Relaxed structures: Fm-3m Ni(100) on Pnma CaMnO3(010)

5 cells of Ni(100) on 1 of CaMnO3(010), with [031] along [001]; the film is strained by −3.7% and −4.4% in the plane and +4.5% along its normal. The learned potential PET-MAD placed the film on the substrate, for up to three pairs of terminations. DFT then relaxed up to 6 Å on each side of the interface, with the rest of the substrate held and the rest of the film rigid, and the same atoms of each slab alone.

The slab of Pnma CaMnO3(010) alone (12 Ca, 12 Mn and 36 O atoms), relaxed in r2SCAN+rVV10:
60
Lattice="5.2433 0 0 0 5.2808 0 0 0 34.56" pbc="T T F"
O 0.234 0.057 6.845
O 2.389 2.697 6.845
Ca 0.059 2.459 7.005
Ca 2.569 5.099 7.004
O 3.724 1.114 8.505
O 4.141 3.755 8.503
Mn 2.629 2.638 8.692
Mn 5.237 5.278 8.691
O 1.101 1.531 8.955
O 1.521 4.171 8.953
Ca 2.594 0.191 10.588
O 2.957 2.578 10.582
Ca 0.028 2.832 10.589
O 4.908 5.217 10.582
O 1.099 1.53 12.181
O 1.523 4.17 12.181
Mn 0 0 12.442
Mn 2.622 2.64 12.442
O 3.72 1.11 12.704
O 4.145 3.751 12.704
O 0.352 0.052 14.295
Ca 5.205 2.431 14.295
O 2.27 2.692 14.295
Ca 2.66 5.072 14.295
O 3.72 1.11 15.885
O 4.145 3.751 15.885
Mn 0 0 16.147
Mn 2.622 2.64 16.147
O 1.099 1.53 16.409
O 1.523 4.17 16.409
Ca 2.583 0.209 18
O 2.974 2.588 18
Ca 0.039 2.849 18
O 4.891 5.229 18
O 1.099 1.53 19.59
O 1.523 4.17 19.59
Mn 0 0 19.852
Mn 2.622 2.64 19.852
O 3.72 1.11 20.114
O 4.145 3.751 20.114
O 0.352 0.052 21.704
Ca 5.205 2.431 21.704
O 2.27 2.692 21.704
Ca 2.66 5.072 21.704
O 3.728 1.113 23.266
O 4.137 3.754 23.266
Mn 2.621 2.637 23.53
Mn 0 5.278 23.53
O 1.102 1.518 23.825
O 1.519 4.158 23.825
O 3.014 2.564 25.377
O 4.852 5.205 25.377
Ca 2.539 0.183 25.508
Ca 0.082 2.823 25.508
O 1.16 1.419 27.011
O 1.46 4.062 27.011
Mn 5.158 0.084 27.131
Mn 2.706 2.726 27.13
O 3.76 1.14 27.474
O 4.108 3.777 27.475

The strained slab of Fm-3m Ni(100) alone (35 Ni atoms), relaxed in r2SCAN+rVV10:
35
Lattice="5.2433 0 0 0 5.2808 0 0 0 24" pbc="T T F"
Ni 2.895 0.598 6.605
Ni 4.992 1.654 6.605
Ni 1.847 2.71 6.605
Ni 3.944 3.767 6.605
Ni 0.798 4.823 6.605
Ni 4.468 0.07 8.368
Ni 1.322 1.126 8.368
Ni 3.42 2.182 8.368
Ni 0.274 3.238 8.368
Ni 2.371 4.295 8.368
Ni 2.895 0.598 10.188
Ni 4.992 1.654 10.188
Ni 1.847 2.71 10.188
Ni 3.944 3.767 10.188
Ni 0.798 4.823 10.188
Ni 4.468 0.07 12
Ni 1.322 1.126 12
Ni 3.42 2.182 12
Ni 0.274 3.238 12
Ni 2.371 4.295 12
Ni 2.895 0.598 13.812
Ni 4.992 1.654 13.812
Ni 1.847 2.71 13.812
Ni 3.944 3.767 13.812
Ni 0.798 4.823 13.812
Ni 4.468 0.07 15.624
Ni 1.322 1.126 15.624
Ni 3.42 2.182 15.624
Ni 0.274 3.238 15.624
Ni 2.371 4.295 15.624
Ni 2.895 0.598 17.436
Ni 4.992 1.654 17.436
Ni 1.847 2.71 17.436
Ni 3.944 3.767 17.436
Ni 0.798 4.823 17.436

The interface (12 Ca, 12 Mn, 35 Ni and 36 O atoms), relaxed in r2SCAN+rVV10:
95
Lattice="5.2433 0 0 0 5.2808 0 0 0 48" pbc="T T F"
O 0.865 1.437 6.933
O 1.759 4.077 6.933
Mn 2.286 2.449 7.435
Mn 0.339 5.09 7.435
O 3.571 1.337 7.564
O 4.296 3.978 7.566
Ca 5.009 2.422 9.122
Ca 2.858 5.061 9.122
O 0.52 0.163 9.241
O 2.102 2.802 9.241
O 3.749 1.175 10.768
O 4.117 3.815 10.767
Mn 0.047 0.015 11.091
Mn 2.575 2.656 11.091
O 1.127 1.508 11.412
O 1.495 4.148 11.412
Ca 2.583 0.209 12.945
O 2.974 2.588 12.945
Ca 0.039 2.849 12.945
O 4.891 5.229 12.945
O 1.099 1.53 14.536
O 1.523 4.17 14.536
Mn 0 0 14.797
Mn 2.622 2.64 14.797
O 3.72 1.11 15.059
O 4.145 3.751 15.059
O 0.352 0.052 16.65
Ca 5.205 2.431 16.65
O 2.27 2.692 16.65
Ca 2.66 5.072 16.65
O 3.72 1.11 18.24
O 4.145 3.751 18.24
Mn 0 0 18.502
Mn 2.622 2.64 18.502
O 1.099 1.53 18.764
O 1.523 4.17 18.764
Ca 2.583 0.209 20.355
O 2.974 2.588 20.355
Ca 0.039 2.849 20.355
O 4.891 5.229 20.355
O 1.099 1.53 21.945
O 1.523 4.17 21.945
Mn 0 0 22.207
Mn 2.622 2.64 22.207
O 3.72 1.11 22.469
O 4.145 3.751 22.469
Ca 5.216 2.436 24.034
Ca 2.662 5.072 24.037
O 0.345 0.034 24.067
O 2.289 2.68 24.07
O 3.772 1.106 25.695
O 4.119 3.745 25.707
Mn 2.638 2.598 25.922
Mn 0.019 5.246 25.916
O 1.173 1.429 26.157
O 1.48 4.068 26.163
Ca 2.653 0.107 27.54
Ca 0.004 2.754 27.543
O 4.971 5.192 27.846
O 2.921 2.533 27.896
Ni 3.431 2.167 29.804
Ni 4.694 5.227 29.762
Ni 1.431 1.05 30.245
Ni 2.477 4.235 30.232
Ni 0.38 3.132 30.289
Ni 3.045 0.519 31.876
Ni 5.068 1.549 31.903
Ni 1.987 2.611 31.943
Ni 4.05 3.68 31.915
Ni 0.893 4.742 31.939
Ni 1.438 1.03 33.727
Ni 3.538 2.082 33.738
Ni 0.387 3.14 33.731
Ni 2.488 4.2 33.732
Ni 4.58 5.254 33.736
Ni 3.011 0.5 35.543
Ni 5.108 1.556 35.543
Ni 1.962 2.612 35.543
Ni 4.06 3.669 35.543
Ni 0.914 4.725 35.543
Ni 1.438 1.028 37.355
Ni 3.535 2.084 37.355
Ni 0.389 3.14 37.355
Ni 2.487 4.197 37.355
Ni 4.584 5.253 37.355
Ni 3.011 0.5 39.167
Ni 5.108 1.556 39.167
Ni 1.962 2.612 39.167
Ni 4.06 3.669 39.167
Ni 0.914 4.725 39.167
Ni 1.438 1.028 40.979
Ni 3.535 2.084 40.979
Ni 0.389 3.14 40.979
Ni 2.487 4.197 40.979
Ni 4.584 5.253 40.979

The slab of Pnma CaMnO3(010) alone (12 Ca, 12 Mn and 36 O atoms), relaxed in r2SCAN+rVV10:
60
Lattice="5.2433 0 0 0 5.2808 0 0 0 34.56" pbc="T T F"
O 0.865 1.437 6.844
O 1.759 4.077 6.845
Mn 2.286 2.449 7.346
Mn 0.339 5.09 7.347
O 3.571 1.337 7.476
O 4.296 3.978 7.478
Ca 5.009 2.422 9.034
Ca 2.858 5.061 9.034
O 0.52 0.163 9.153
O 2.102 2.802 9.152
O 3.749 1.175 10.68
O 4.117 3.815 10.678
Mn 0.047 0.015 11.002
Mn 2.575 2.656 11.003
O 1.127 1.508 11.324
O 1.495 4.148 11.323
Ca 2.583 0.209 12.857
O 2.974 2.588 12.857
Ca 0.039 2.849 12.857
O 4.891 5.229 12.857
O 1.099 1.53 14.447
O 1.523 4.17 14.447
Mn 0 0 14.709
Mn 2.622 2.64 14.709
O 3.72 1.11 14.971
O 4.145 3.751 14.971
O 0.352 0.052 16.561
Ca 5.205 2.431 16.561
O 2.27 2.692 16.561
Ca 2.66 5.072 16.561
O 3.72 1.11 18.152
O 4.145 3.751 18.152
Mn 0 0 18.414
Mn 2.622 2.64 18.414
O 1.099 1.53 18.675
O 1.523 4.17 18.675
Ca 2.583 0.209 20.266
O 2.974 2.588 20.266
Ca 0.039 2.849 20.266
O 4.891 5.229 20.266
O 1.099 1.53 21.857
O 1.523 4.17 21.857
Mn 0 0 22.119
Mn 2.622 2.64 22.119
O 3.72 1.11 22.38
O 4.145 3.751 22.38
Ca 5.215 2.438 23.946
Ca 2.649 5.079 23.945
O 0.329 0.055 23.961
O 2.291 2.696 23.961
O 3.712 1.099 25.615
O 4.151 3.739 25.615
Mn 0.005 0.002 25.86
Mn 2.614 2.642 25.86
O 1.09 1.536 26.057
O 1.529 4.176 26.057
Ca 2.681 0.182 27.503
Ca 5.181 2.823 27.503
O 2.855 2.587 27.708
O 5.008 5.228 27.707
